Relaxed point defects in YTa3N6 (P21/m)

Each is one defect in a periodic cell, named by the atoms that it adds and removes. Nearby atoms may have rearranged, and its site needn't be the most stable one. Unless it was free, the lattice is the bulk crystal's, which may come from another functional.

One interstitial Li atom (LiN48Ta24Y8, charge +1), loosely relaxed in r2SCAN:
81
Lattice="-5.8451 0 -8.4467 8.5313 -6.3016 0.0018 -8.5313 -6.3016 -0.0018" pbc="T T T"
Ta -8.576 -8.647 -8.403
Ta -8.578 -5.485 -8.402
Ta -0.07 -5.491 -8.351
Ta -8.606 -2.338 -8.359
N -7.174 -10.249 -8.038
N -7.174 -7.095 -8.03
N 1.349 -7.097 -8.032
N -7.171 -3.944 -8.037
N -10.579 -8.672 -7.674
N -10.582 -5.507 -7.676
N -2.074 -8.652 -7.637
N -2.072 -5.525 -7.634
Y -5.777 -11.798 -6.809
Y -5.754 -8.663 -6.797
Y -5.752 -5.514 -6.795
Y -5.782 -2.374 -6.817
N -3.876 -7.08 -6.454
N -3.854 -3.919 -6.453
N -3.841 -0.776 -6.496
N -3.85 -10.242 -6.448
N -8.63 -8.665 -6.182
N -0.073 -8.65 -6.182
N -8.643 -5.487 -6.179
N -0.064 -5.498 -6.186
Ta -2.623 -8.667 -5.699
Ta -11.07 -5.479 -5.748
Ta -2.632 -5.537 -5.698
Ta -2.547 -2.421 -5.744
N -6.29 -10.206 -4.985
N -6.288 -7.068 -4.988
N 2.233 -7.051 -4.969
Ta -8.369 -7.03 -4.974
Ta 0.18 -7.028 -4.974
Ta -8.342 -3.882 -4.95
N -6.292 -3.91 -4.98
Ta 0.187 -3.871 -4.941
Li 4.059 -7.096 -4.809
N -10.384 -7.086 -4.595
N -1.866 -10.232 -4.522
N -1.847 -7.082 -4.545
N -1.864 -3.937 -4.526
N -3.981 -8.661 -3.892
N -3.979 -5.523 -3.889
N 4.537 -5.56 -3.821
N -3.993 -2.335 -3.842
Ta -6.04 -8.713 -3.521
N 0.426 -8.706 -3.469
Ta -6.041 -5.591 -3.516
N -8.089 -5.539 -3.484
N 0.421 -5.52 -3.475
N 0.439 -2.382 -3.477
Ta 2.458 -8.754 -3.428
Ta 2.44 -5.541 -3.395
Ta -3.231 -10.232 -2.824
Ta -3.135 -7.076 -2.765
Ta -3.228 -3.926 -2.818
Ta 5.603 -7.074 -2.678
N -5.9 -7.1 -2.253
N -5.837 -3.982 -2.252
N 2.69 -3.919 -2.251
N 2.479 -7.11 -2.211
N -1.875 -11.839 -1.969
N -1.944 -8.67 -1.981
N -1.936 -5.525 -1.979
N -1.892 -2.355 -1.977
Y -0.059 -7.098 -1.661
Y -0.096 -10.239 -1.645
Y -8.49 -7.091 -1.634
Y -0.096 -3.928 -1.642
N -3.781 -7.089 -0.865
N 4.717 -7.09 -0.889
N 4.766 -3.969 -0.868
N -3.765 -3.914 -0.865
N 1.301 -8.688 -0.359
N -7.226 -5.499 -0.373
N 1.3 -5.478 -0.371
N 1.311 -2.362 -0.368
Ta 2.736 -10.252 -0.094
Ta -5.769 -7.107 -0.099
Ta 2.73 -7.108 -0.109
Ta 2.742 -3.969 -0.092

One interstitial Li atom (LiN48Ta24Y8, charge -1), loosely relaxed in r2SCAN:
81
Lattice="-5.8451 0 -8.4467 8.5313 -6.3016 0.0018 -8.5313 -6.3016 -0.0018" pbc="T T T"
Ta -8.52 -8.696 -8.373
Ta -8.519 -5.465 -8.368
Ta -0.071 -5.515 -8.367
Ta -8.603 -2.346 -8.361
N -7.164 -10.253 -8.139
N -7.158 -7.089 -8.145
N 1.337 -7.09 -8.111
N -7.167 -3.925 -8.132
N -2.052 -8.663 -7.565
N -2.047 -5.518 -7.568
N -10.557 -5.53 -7.487
N -2.04 -2.335 -7.495
Y -5.82 -8.657 -6.774
Y -5.828 -5.524 -6.764
Y 2.635 -5.51 -6.799
Y -5.884 -2.366 -6.8
Li -9.716 -7.094 -6.708
N -3.998 -10.212 -6.438
N -3.96 -7.08 -6.434
N -4 -3.956 -6.446
N -4.055 -0.776 -6.433
N 0.156 -8.666 -6.26
N -8.294 -8.606 -6.27
N -8.288 -5.562 -6.254
N 0.162 -5.482 -6.261
Ta -2.73 -8.676 -5.687
Ta -2.748 -5.552 -5.697
Ta -2.965 -11.815 -5.645
Ta -2.939 -2.419 -5.614
Ta 0.197 -7.015 -4.966
Ta -8.336 -3.907 -5.011
Ta 0.197 -3.841 -5.016
N -6.275 -10.211 -4.928
N -6.214 -7.065 -4.907
N 2.247 -7.072 -4.931
N -6.272 -3.924 -4.925
N -10.371 -7.089 -4.78
Ta -8.23 -7.018 -4.804
N -1.856 -10.251 -4.654
N -1.86 -3.925 -4.667
N -1.864 -7.091 -4.647
N -3.976 -8.669 -3.794
N -3.978 -5.503 -3.796
N 4.535 -5.517 -3.776
N -3.994 -2.352 -3.785
Ta -6.022 -8.759 -3.469
N 0.408 -8.682 -3.53
Ta 2.445 -8.728 -3.485
Ta 2.451 -5.597 -3.472
N -8.097 -5.524 -3.472
N 0.409 -5.529 -3.522
N 0.431 -2.36 -3.502
Ta -6.001 -5.559 -3.442
Ta -3.045 -10.213 -2.768
Ta 5.533 -7.067 -2.759
Ta -3.028 -3.927 -2.75
Ta -3.13 -7.074 -2.726
N -5.979 -7.101 -2.187
N 2.443 -7.102 -2.185
N 2.49 -3.959 -2.178
N -6.049 -3.936 -2.18
N -1.855 -11.823 -2.013
N -1.874 -8.669 -2.016
N -1.874 -5.514 -2.017
N -1.853 -2.366 -2.019
Y 0.008 -10.233 -1.671
Y -0.024 -7.083 -1.677
Y 0.019 -3.937 -1.664
Y -8.532 -7.083 -1.617
N -3.807 -10.234 -0.905
N -3.79 -7.086 -0.859
N 4.711 -7.091 -0.942
N -3.813 -3.942 -0.909
N 1.32 -8.668 -0.316
N -7.211 -5.517 -0.324
N 1.32 -5.506 -0.317
N 1.318 -2.353 -0.328
Ta 2.729 -10.26 -0.081
Ta -5.824 -7.1 -0.104
Ta 2.698 -7.099 -0.118
Ta 2.738 -3.934 -0.079

One interstitial S atom (N48STa24Y8, charge -2), loosely relaxed in r2SCAN:
81
Lattice="-5.8451 0 -8.4467 8.5313 -6.3016 0.0018 -8.5313 -6.3016 -0.0018" pbc="T T T"
Ta -8.597 -8.605 -8.378
Ta -8.613 -5.546 -8.375
Ta -0.027 -5.479 -8.364
Ta -8.557 -2.366 -8.349
N -7.139 -10.254 -8.16
N -7.147 -7.087 -8.152
N -7.145 -3.935 -8.153
N 1.376 -7.095 -8.097
N -10.697 -5.447 -7.69
N -2.172 -2.421 -7.705
N -2.042 -8.683 -7.562
N -2.038 -5.49 -7.57
Y -5.837 -8.663 -6.808
Y -5.848 -5.498 -6.812
Y 2.696 -5.503 -6.803
Y -5.842 -2.365 -6.787
N -3.973 -10.208 -6.455
S -9.679 -7.119 -6.485
N -3.96 -7.07 -6.453
N -3.963 -3.948 -6.456
N -4.002 -0.777 -6.388
N -8.18 -8.89 -6.339
N -8.203 -5.287 -6.326
N 0.196 -8.638 -6.233
N 0.184 -5.523 -6.241
Ta -2.79 -8.712 -5.7
Ta -2.785 -5.494 -5.72
Ta -11.309 -5.593 -5.626
Ta -2.797 -2.306 -5.623
Ta 0.192 -7.057 -4.961
N -6.277 -7.037 -4.982
Ta -8.327 -3.921 -4.999
Ta 0.204 -3.92 -4.996
N -6.237 -10.217 -4.913
N 2.277 -7.041 -4.942
N -6.235 -3.897 -4.911
N -1.856 -10.251 -4.678
Ta -8.311 -7.082 -4.736
N -1.855 -7.081 -4.667
N -1.851 -3.903 -4.672
N -10.451 -7.067 -4.285
N -3.989 -8.656 -3.808
N -3.986 -5.512 -3.806
N 4.525 -5.457 -3.799
N -4.006 -2.402 -3.787
Ta -6.007 -8.783 -3.487
N 0.444 -8.622 -3.47
Ta -6.01 -5.598 -3.504
N 0.439 -5.557 -3.475
Ta 2.478 -5.61 -3.488
N -8.117 -5.508 -3.479
N 0.416 -2.365 -3.475
Ta 2.453 -8.772 -3.44
Ta 5.27 -7.062 -2.767
Ta -3.04 -7.049 -2.816
Ta -3.033 -10.216 -2.714
Ta -3.021 -3.894 -2.726
N -6.07 -7.096 -2.237
N 2.694 -7.093 -2.21
N -6.049 -3.977 -2.192
N 2.5 -3.932 -2.192
N -1.922 -11.789 -1.975
N -1.869 -8.674 -2.025
N -1.869 -5.512 -2.027
N -1.906 -2.392 -1.971
Y 0.006 -10.235 -1.668
Y -0.001 -7.078 -1.653
Y 0.007 -3.928 -1.657
Y -0.125 -0.772 -1.632
N -3.832 -7.094 -0.982
N 4.726 -3.952 -0.892
N -3.805 -3.932 -0.899
N 4.77 -7.096 -0.791
N 1.313 -8.608 -0.36
N -7.283 -5.524 -0.353
N 1.305 -5.544 -0.356
N 1.242 -2.336 -0.351
Ta -5.9 -7.108 -0.209
Ta 2.743 -10.228 -0.123
Ta 2.752 -7.11 -0.064
Ta 2.741 -3.987 -0.117

One interstitial Ag atom (AgN48Ta24Y8, charge +1), loosely relaxed in r2SCAN:
81
Lattice="-5.8451 0 -8.4467 8.5313 -6.3016 0.0018 -8.5313 -6.3016 -0.0018" pbc="T T T"
Ta -8.558 -5.469 -8.402
Ta -0.062 -5.496 -8.366
Ta -8.649 -2.33 -8.367
N -7.183 -10.235 -8.009
N -7.168 -7.088 -8.007
N 1.336 -7.064 -8.017
N -7.155 -3.947 -8.01
N -10.529 -8.675 -7.831
N -10.559 -5.484 -7.717
N -2.084 -5.517 -7.691
N -2.091 -8.638 -7.643
Y -5.865 -2.372 -6.922
Y -5.746 -11.753 -6.831
Y -5.747 -8.629 -6.795
Y -5.719 -5.483 -6.789
N -3.69 -0.739 -6.598
N -3.777 -3.875 -6.464
N -3.818 -10.245 -6.436
N -3.851 -7.056 -6.438
N -8.697 -8.654 -6.195
N -0.087 -8.652 -6.19
N -8.689 -5.476 -6.179
N -0.229 -5.486 -6.166
Ta -2.417 -2.404 -5.934
Ta -11.011 -5.472 -5.79
Ta -2.624 -8.661 -5.713
Ta -2.578 -5.524 -5.746
N 2.112 -6.839 -5.087
N -6.3 -10.151 -5.018
Ta 0.137 -7.056 -4.967
Ta -8.373 -7.048 -4.958
N -6.282 -7.04 -5.021
Ta 0.169 -3.902 -4.959
Ta -8.35 -3.899 -4.947
N -6.28 -3.859 -4.893
Ag -4.488 -1.277 -4.815
N -10.372 -7.088 -4.579
N -1.837 -10.221 -4.525
N -1.874 -7.075 -4.534
N -1.854 -3.879 -4.542
N -3.978 -8.677 -3.856
N -3.969 -5.489 -3.818
N 4.531 -5.515 -3.734
Ta -6.051 -8.761 -3.532
N 0.36 -8.655 -3.476
Ta -6.026 -5.646 -3.549
N -8.102 -5.538 -3.508
N 0.391 -5.47 -3.484
N 0.441 -2.345 -3.506
Ta 2.424 -5.579 -3.439
Ta 2.356 -8.883 -3.236
N -4.123 -2.426 -3.198
Ta -3.15 -10.286 -2.841
Ta -3.134 -7.131 -2.793
Ta -3.004 -4.012 -2.816
Ta -2.851 -0.831 -2.663
N -5.945 -7.109 -2.26
N 2.387 -7.06 -2.196
N 2.531 -3.921 -2.242
N -6.122 -4.11 -2.135
N -1.891 -8.636 -1.969
N -1.862 -5.521 -1.951
N -1.839 -11.824 -1.947
N -1.768 -2.327 -1.918
Y -0.064 -7.052 -1.653
Y -0.085 -10.247 -1.631
Y -8.461 -7.062 -1.633
Y -0.008 -3.908 -1.644
N -3.76 -10.284 -0.931
N 4.727 -7.09 -0.885
N -3.749 -7.048 -0.903
N -3.752 -3.902 -0.887
N 1.288 -8.663 -0.354
N 1.302 -2.347 -0.361
N -7.232 -5.524 -0.326
N 1.288 -5.475 -0.332
Ta -5.747 -7.08 -0.182
Ta 2.756 -3.974 -0.158
Ta 2.743 -10.242 -0.108
Ta 2.713 -7.094 -0.141
Ta -2.686 -8.643 -0.01

One interstitial Ag atom (AgN48Ta24Y8, charge +3), loosely relaxed in r2SCAN:
81
Lattice="-5.8451 0 -8.4467 8.5313 -6.3016 0.0018 -8.5313 -6.3016 -0.0018" pbc="T T T"
Ta -0.115 -5.513 -8.398
Ta -8.649 -2.32 -8.403
N -7.089 -7.097 -8.164
N -7.158 -10.275 -8.116
N 1.32 -7.097 -8.056
N -7.152 -3.915 -8.123
N -2.089 -8.676 -7.603
N -2.084 -5.502 -7.605
N -10.563 -5.495 -7.518
N -2.033 -2.359 -7.511
Y -5.787 -8.639 -6.777
Y -5.788 -5.531 -6.756
Y 2.629 -5.5 -6.812
Y -5.895 -2.371 -6.814
Ag -9.545 -7.072 -6.733
N -3.908 -7.072 -6.455
N -3.974 -10.227 -6.423
N -3.983 -3.93 -6.437
N -4.009 -0.774 -6.405
N 0.004 -8.672 -6.226
N -8.291 -8.618 -6.23
N -8.285 -5.546 -6.209
N 0.015 -5.492 -6.225
Ta -2.658 -8.665 -5.673
Ta -2.669 -5.547 -5.681
Ta -2.999 -11.77 -5.599
Ta -2.981 -2.432 -5.594
N -6.304 -10.191 -4.961
Ta 0.174 -7.063 -4.984
N 2.219 -7.059 -4.954
Ta -8.363 -3.903 -5
N -6.304 -3.905 -4.954
Ta 0.174 -3.926 -5.01
N -6.21 -7.05 -4.903
N -1.865 -10.277 -4.622
Ta -8.194 -7.062 -4.601
N -1.869 -7.083 -4.597
N -1.86 -3.882 -4.636
N -10.379 -7.083 -4.516
N -3.962 -8.68 -3.867
N -3.966 -5.488 -3.865
N 4.497 -5.515 -3.804
N -4.032 -2.36 -3.809
Ta -5.978 -8.781 -3.486
N 0.391 -8.685 -3.515
Ta 2.435 -8.738 -3.484
Ta 2.432 -5.622 -3.46
N 0.397 -5.501 -3.519
Ta -5.958 -5.561 -3.431
N -8.074 -5.528 -3.393
N 0.457 -2.348 -3.416
Ta -3.125 -10.218 -2.759
Ta -3.211 -7.069 -2.764
Ta 5.524 -7.053 -2.835
Ta -3.101 -3.899 -2.756
N -5.815 -7.106 -2.232
N 2.472 -7.107 -2.198
N 2.594 -3.965 -2.22
N -5.969 -3.928 -2.21
N -1.923 -11.817 -1.986
N -1.904 -8.697 -2.026
N -1.903 -5.496 -2.029
N -1.915 -2.37 -1.997
Y -0.019 -10.235 -1.675
Y -0.034 -7.086 -1.692
Y -0.016 -3.932 -1.682
Y -0.071 -0.776 -1.534
N -3.767 -7.099 -0.889
N 4.716 -7.093 -0.894
N -3.807 -3.938 -0.888
N 4.722 -3.938 -0.874
N 1.324 -5.459 -0.352
N 1.34 -2.329 -0.36
N 1.325 -8.706 -0.339
N -7.198 -5.539 -0.35
Ta 2.716 -10.242 -0.086
Ta -5.82 -7.11 -0.142
Ta 2.743 -7.111 -0.094
Ta 2.705 -3.98 -0.094
Ta -2.607 -8.719 -0.034
Ta -2.6 -5.417 -0.042

One interstitial Ag atom (AgN48Ta24Y8, charge -1), loosely relaxed in r2SCAN:
81
Lattice="-5.8451 0 -8.4467 8.5313 -6.3016 0.0018 -8.5313 -6.3016 -0.0018" pbc="T T T"
Ta -8.512 -8.712 -8.405
Ta -8.504 -5.451 -8.391
Ta -0.078 -5.535 -8.383
Ta -8.621 -2.329 -8.387
N -7.158 -10.267 -8.162
N -7.151 -7.098 -8.166
N 1.335 -7.087 -8.107
N -7.162 -3.936 -8.144
N -2.062 -8.672 -7.564
N -2.058 -5.508 -7.575
N -10.602 -5.408 -7.563
N -2.097 -2.448 -7.587
Y -5.829 -8.664 -6.78
Y -5.823 -5.531 -6.764
Y 2.616 -5.526 -6.806
Y -5.913 -2.368 -6.815
Ag -9.682 -7.105 -6.607
N -4.033 -10.203 -6.418
N -3.96 -7.083 -6.427
N -4.026 -3.969 -6.42
N -4.033 -0.781 -6.421
N -8.21 -8.745 -6.299
N 0.175 -8.662 -6.282
N 0.162 -5.491 -6.266
N -8.195 -5.485 -6.237
Ta -2.745 -8.649 -5.692
Ta -2.728 -5.54 -5.696
Ta -3.013 -11.743 -5.621
Ta -3.018 -2.45 -5.594
Ta 0.186 -7.029 -4.955
Ta -8.332 -3.875 -5.025
Ta 0.201 -3.884 -5.007
N -6.264 -10.226 -4.901
N -6.197 -7.068 -4.911
N 2.253 -7.079 -4.928
N -6.262 -3.923 -4.907
N -1.854 -10.266 -4.695
N -1.861 -7.091 -4.657
Ta -8.131 -7.014 -4.687
N -1.861 -3.909 -4.692
N -10.408 -7.096 -4.529
N -3.964 -8.668 -3.798
N -3.958 -5.502 -3.809
N 4.505 -5.484 -3.785
N -4.022 -2.381 -3.779
Ta -5.988 -8.778 -3.451
N 0.396 -8.671 -3.527
Ta 2.434 -8.686 -3.489
Ta 2.442 -5.594 -3.469
N 0.403 -5.546 -3.513
N 0.452 -2.35 -3.478
N -8.075 -5.532 -3.44
Ta -5.942 -5.478 -3.42
Ta 5.505 -7.044 -2.857
Ta -2.993 -10.211 -2.738
Ta -3.154 -7.074 -2.739
Ta -2.972 -3.91 -2.719
N -5.959 -7.093 -2.211
N 2.461 -7.1 -2.165
N 2.46 -3.961 -2.163
N -6.084 -3.926 -2.163
N -1.865 -11.819 -2.01
N -1.86 -8.675 -2.029
N -1.864 -5.506 -2.022
N -1.854 -2.379 -2.001
Y 0.022 -10.227 -1.666
Y -0.02 -7.089 -1.664
Y 0.028 -3.938 -1.658
Y -0.05 -0.78 -1.586
N -3.816 -10.261 -0.938
N -3.803 -7.093 -0.9
N 4.726 -7.095 -0.912
N -3.826 -3.924 -0.939
N 1.304 -8.655 -0.314
N -7.238 -5.533 -0.331
N 1.299 -5.516 -0.316
N 1.29 -2.338 -0.339
Ta 2.721 -10.244 -0.104
Ta -5.848 -7.104 -0.138
Ta 2.708 -7.103 -0.108
Ta 2.731 -3.962 -0.103

One interstitial Ag atom (AgN48Ta24Y8, charge +2, atomic moments summing to 0.8 μB), loosely relaxed in r2SCAN:
81
Lattice="-5.8451 0 -8.4467 8.5313 -6.3016 0.0018 -8.5313 -6.3016 -0.0018" pbc="T T T"
Ta -8.485 -8.696 -8.428
Ta -0.107 -5.505 -8.396
Ta -8.485 -5.432 -8.431
Ta -8.647 -2.323 -8.402
N -7.119 -7.096 -8.159
N -7.157 -10.278 -8.127
N 1.323 -7.099 -8.075
N -7.16 -3.917 -8.127
N -2.086 -8.674 -7.6
N -2.076 -5.507 -7.599
N -10.58 -5.444 -7.558
N -2.065 -2.41 -7.554
Y -5.793 -8.645 -6.783
Y -5.8 -5.524 -6.758
Y 2.62 -5.505 -6.818
Y -5.905 -2.366 -6.819
Ag -9.621 -7.077 -6.662
N -3.988 -10.217 -6.421
N -3.92 -7.075 -6.443
N -3.996 -3.943 -6.431
N -4.002 -0.773 -6.417
N -8.261 -8.676 -6.259
N 0.035 -8.659 -6.238
N -8.254 -5.507 -6.225
N 0.057 -5.493 -6.236
Ta -2.674 -8.654 -5.684
Ta -2.693 -5.55 -5.691
Ta -3.007 -11.751 -5.592
Ta -2.995 -2.441 -5.586
N 2.231 -7.053 -4.954
Ta 0.184 -7.047 -4.965
Ta -8.349 -3.893 -5.019
Ta 0.182 -3.909 -5.021
N -6.282 -10.203 -4.938
N -6.198 -7.046 -4.908
N -6.288 -3.888 -4.945
N -1.855 -10.272 -4.652
N -1.853 -3.889 -4.663
N -1.87 -7.081 -4.612
Ta -8.161 -7.047 -4.631
N -10.387 -7.087 -4.52
N -3.96 -8.68 -3.84
N -3.968 -5.489 -3.841
N 4.504 -5.504 -3.802
N -4.026 -2.374 -3.799
Ta -5.977 -8.803 -3.485
Ta 2.432 -8.75 -3.48
N 0.395 -8.67 -3.515
Ta 2.437 -5.629 -3.459
N 0.403 -5.524 -3.512
Ta -5.952 -5.569 -3.415
N -8.075 -5.53 -3.413
N 0.457 -2.345 -3.444
Ta -3.196 -7.063 -2.756
Ta 5.515 -7.051 -2.844
Ta -3.063 -10.2 -2.744
Ta -3.035 -3.907 -2.741
N -5.846 -7.104 -2.219
N 2.49 -7.105 -2.196
N 2.547 -3.963 -2.2
N -6.022 -3.933 -2.198
N -1.909 -11.816 -1.999
N -1.888 -8.692 -2.022
N -1.896 -5.502 -2.025
N -1.893 -2.373 -2.004
Y -0.004 -10.233 -1.668
Y -0.037 -7.083 -1.676
Y 0.007 -3.939 -1.67
Y -0.064 -0.774 -1.553
N -3.775 -7.105 -0.886
N 4.724 -7.096 -0.901
N -3.816 -3.934 -0.916
N 4.722 -3.948 -0.896
N 1.313 -2.329 -0.359
N 1.31 -8.675 -0.334
N -7.221 -5.539 -0.346
N 1.313 -5.485 -0.337
Ta 2.724 -10.261 -0.092
Ta -5.822 -7.12 -0.128
Ta 2.722 -7.115 -0.103
Ta 2.723 -3.968 -0.092

One interstitial C atom (CN48Ta24Y8, charge +2), loosely relaxed in r2SCAN:
81
Lattice="-5.8451 0 -8.4467 8.5313 -6.3016 0.0018 -8.5313 -6.3016 -0.0018" pbc="T T T"
Ta -8.595 -8.638 -8.368
Ta -8.613 -2.352 -8.362
Ta -8.632 -5.52 -8.311
Ta -0.023 -5.504 -8.299
N -7.163 -10.216 -8.093
N -7.209 -7.092 -8.068
N 1.379 -7.116 -8.131
N -7.164 -3.959 -8.139
N -2.037 -8.668 -7.554
N -10.629 -8.597 -7.65
N -10.649 -5.59 -7.546
N -2.013 -5.502 -7.525
Y -5.889 -2.458 -6.927
Y -5.823 -11.775 -6.813
Y -5.809 -8.674 -6.811
Y -5.85 -5.541 -6.808
N -3.903 -3.927 -6.459
N -3.935 -10.224 -6.435
N -3.98 -7.077 -6.434
N -8.605 -8.686 -6.203
N 0.211 -8.63 -6.232
N -8.45 -5.471 -6.225
N 0.257 -5.548 -6.222
N -4.024 -0.843 -6.203
Ta -2.789 -8.642 -5.72
Ta -2.849 -5.502 -5.725
Ta -2.47 -2.401 -5.711
Ta -11.157 -5.39 -5.593
C -4.73 -1.186 -5.108
N -6.279 -7.085 -4.978
N 2.492 -7.14 -5.004
Ta -8.293 -3.878 -4.999
Ta 0.218 -3.922 -4.97
N -6.263 -10.222 -4.934
Ta -8.375 -7.028 -4.933
Ta 0.116 -7.047 -4.926
N -6.257 -3.92 -4.899
N -1.822 -10.178 -4.593
N -10.387 -7.061 -4.605
N -1.819 -7.085 -4.622
N -1.848 -3.962 -4.584
N -4.136 -2.049 -4.199
N 4.56 -5.421 -3.876
N -3.987 -8.655 -3.829
N -3.976 -5.502 -3.776
Ta -6.066 -8.634 -3.56
N 0.468 -8.638 -3.469
Ta -6.038 -5.572 -3.539
N 0.507 -5.582 -3.496
N -8.115 -5.544 -3.504
N 0.42 -2.381 -3.492
Ta 2.537 -5.398 -3.375
Ta 2.425 -8.808 -3.306
Ta -3.134 -7.157 -2.796
Ta -3.114 -10.206 -2.723
Ta 5.358 -7.013 -2.673
Ta -2.93 -4.103 -2.702
N 2.789 -7.086 -2.275
N -5.982 -7.096 -2.223
N 2.553 -3.887 -2.167
N -6.032 -4.026 -2.146
N -2.034 -2.328 -2.084
N -1.946 -11.832 -2.005
N -1.883 -8.665 -1.997
N -1.836 -5.495 -1.999
Y -0.035 -10.248 -1.653
Y -8.594 -7.083 -1.683
Y -0.058 -7.085 -1.633
Y 0.062 -3.925 -1.647
N -3.784 -7.054 -0.916
N -3.814 -3.97 -0.865
N 4.749 -7.07 -0.778
N 4.739 -3.948 -0.849
N 1.35 -8.624 -0.38
N 1.346 -5.54 -0.371
N -7.234 -5.551 -0.32
N 1.305 -2.333 -0.349
Ta -5.842 -7.081 -0.242
Ta 2.762 -10.276 -0.056
Ta 2.73 -7.094 -0.112
Ta 2.778 -3.942 -0.058

One interstitial C atom (CN48Ta24Y8, charge +4), loosely relaxed in r2SCAN:
81
Lattice="-5.8451 0 -8.4467 8.5313 -6.3016 0.0018 -8.5313 -6.3016 -0.0018" pbc="T T T"
Ta -8.626 -8.643 -8.322
Ta -8.62 -5.503 -8.32
Ta -0.067 -5.496 -8.331
Ta -8.596 -2.349 -8.327
N -7.143 -10.251 -8.054
N 1.372 -7.092 -8.076
N -7.142 -3.945 -8.052
N -7.18 -7.095 -8.029
N -2.056 -8.661 -7.614
N -10.66 -8.565 -7.64
N -10.656 -5.604 -7.638
N -2.064 -5.518 -7.622
Y -5.801 -11.779 -6.838
Y -5.76 -8.661 -6.82
Y -5.743 -5.526 -6.818
Y -5.8 -2.401 -6.839
N -3.854 -10.224 -6.466
N -3.87 -7.084 -6.451
N -3.849 -3.941 -6.469
N -8.645 -8.695 -6.179
N 0.014 -8.631 -6.173
N -8.649 -5.465 -6.177
N -0.018 -5.534 -6.169
N -4.003 -0.779 -6.184
Ta -2.67 -8.677 -5.709
Ta -11.064 -5.49 -5.688
Ta -2.641 -5.52 -5.706
Ta -2.547 -2.399 -5.696
N -6.296 -10.208 -4.962
N -6.285 -7.073 -4.997
N 2.421 -7.066 -4.978
Ta -8.354 -7.045 -4.987
N -6.293 -3.94 -4.955
C 3.912 -7.079 -4.885
Ta 0.116 -7.048 -4.903
Ta -8.343 -3.884 -4.946
Ta 0.182 -3.903 -4.938
N -10.344 -7.084 -4.574
N -1.878 -10.243 -4.514
N -1.839 -7.085 -4.529
N -1.881 -3.923 -4.514
N -4.138 -2.029 -4.154
N 4.391 -5.847 -4.139
N -3.97 -8.682 -3.912
N -3.966 -5.503 -3.917
Ta -6.039 -8.712 -3.562
Ta -6.038 -5.54 -3.563
N 0.45 -8.668 -3.455
N -8.08 -5.544 -3.474
N 0.45 -5.548 -3.455
N 0.45 -2.378 -3.467
Ta 2.462 -8.76 -3.372
Ta 2.453 -5.488 -3.33
Ta -3.286 -7.089 -2.836
Ta -3.079 -10.11 -2.71
Ta 5.423 -7.093 -2.659
Ta -3.079 -4.068 -2.707
N -5.712 -7.092 -2.325
N 2.675 -7.109 -2.226
N -5.766 -3.985 -2.242
N 2.767 -3.904 -2.246
N -2.014 -11.818 -2.052
N -2.01 -2.366 -2.051
N -1.962 -8.707 -2.005
N -1.965 -5.476 -2.011
Y -8.608 -7.085 -1.681
Y -0.022 -10.26 -1.619
Y -0.089 -7.087 -1.618
Y -0.025 -3.921 -1.606
N -3.714 -7.086 -0.87
N 4.748 -7.091 -0.797
N -3.761 -3.951 -0.781
N 4.766 -3.923 -0.78
N 1.314 -8.673 -0.4
N -7.21 -5.557 -0.406
N 1.326 -5.49 -0.411
N 1.314 -2.308 -0.417
Ta -5.806 -7.097 -0.304
Ta 2.741 -7.11 -0.095
Ta 2.786 -10.253 -0.047
Ta 2.784 -3.944 -0.044

One interstitial C atom (CN48Ta24Y8), loosely relaxed in r2SCAN:
81
Lattice="-5.8451 0 -8.4467 8.5313 -6.3016 0.0018 -8.5313 -6.3016 -0.0018" pbc="T T T"
Ta -8.557 -8.553 -8.344
Ta -8.572 -5.607 -8.34
Ta -0.035 -5.453 -8.324
Ta -8.541 -2.387 -8.332
N -7.049 -7.085 -8.151
N -7.114 -10.241 -8.113
N 1.424 -7.109 -8.115
N -7.117 -3.935 -8.1
N -2.04 -8.686 -7.55
N -10.518 -8.318 -7.517
N -10.535 -5.866 -7.514
N -2.057 -5.491 -7.528
C -9.921 -7.09 -7.007
Y -5.795 -8.679 -6.797
Y -5.796 -5.499 -6.819
Y 2.717 -5.524 -6.796
Y -5.815 -2.355 -6.779
N -3.878 -10.301 -6.465
N -3.929 -7.099 -6.492
N -3.899 -3.862 -6.465
N -8.328 -8.805 -6.257
N -3.963 -0.779 -6.272
N 0.126 -8.636 -6.192
N 0.166 -5.518 -6.22
N -8.366 -5.33 -6.249
Ta -2.699 -8.65 -5.645
Ta -11.296 -5.528 -5.563
Ta -2.729 -5.455 -5.609
Ta -2.792 -2.26 -5.571
Ta -8.5 -7.047 -5.217
N -6.362 -7.051 -5.069
N -6.25 -10.228 -4.972
Ta 0.235 -7.029 -4.996
N -6.256 -3.895 -4.963
N 2.275 -7.055 -4.934
Ta -8.368 -3.882 -4.911
Ta 0.174 -3.89 -4.906
N -1.827 -7.069 -4.666
N -1.885 -10.219 -4.558
N -1.873 -3.93 -4.582
N -10.361 -7.068 -4.3
N -4.002 -8.627 -3.882
N -3.998 -5.546 -3.876
N 4.537 -5.495 -3.834
N -4.001 -2.379 -3.826
Ta -6.034 -8.771 -3.558
Ta -6.105 -5.623 -3.611
Ta 2.493 -5.607 -3.468
N -8.133 -5.476 -3.529
N 0.411 -2.441 -3.497
Ta 2.491 -8.782 -3.449
N 0.465 -8.675 -3.424
N 0.459 -5.544 -3.448
Ta -2.957 -7.067 -2.769
Ta -3.289 -10.187 -2.682
Ta 5.312 -7.075 -2.697
Ta -3.3 -3.957 -2.684
N -6.152 -7.107 -2.323
N -5.752 -4.014 -2.275
N 2.796 -3.919 -2.272
N 2.715 -7.101 -2.193
N -1.92 -8.667 -2.001
N -1.913 -5.516 -1.992
N -2.01 -2.411 -1.954
N -2.017 -11.779 -1.949
Y -8.686 -7.093 -1.851
Y -0.136 -10.265 -1.683
Y 0.074 -7.093 -1.663
Y -0.136 -3.929 -1.677
N -3.896 -7.095 -1.065
N 4.791 -7.083 -0.748
N -3.812 -4.017 -0.73
N 4.723 -3.869 -0.722
N 1.398 -8.73 -0.401
Ta -5.936 -7.107 -0.352
N -7.186 -5.496 -0.372
N 1.397 -5.451 -0.401
N 1.343 -2.383 -0.367
Ta 2.68 -10.216 -0.072
Ta 2.681 -3.989 -0.054
Ta 2.853 -7.103 -0.011
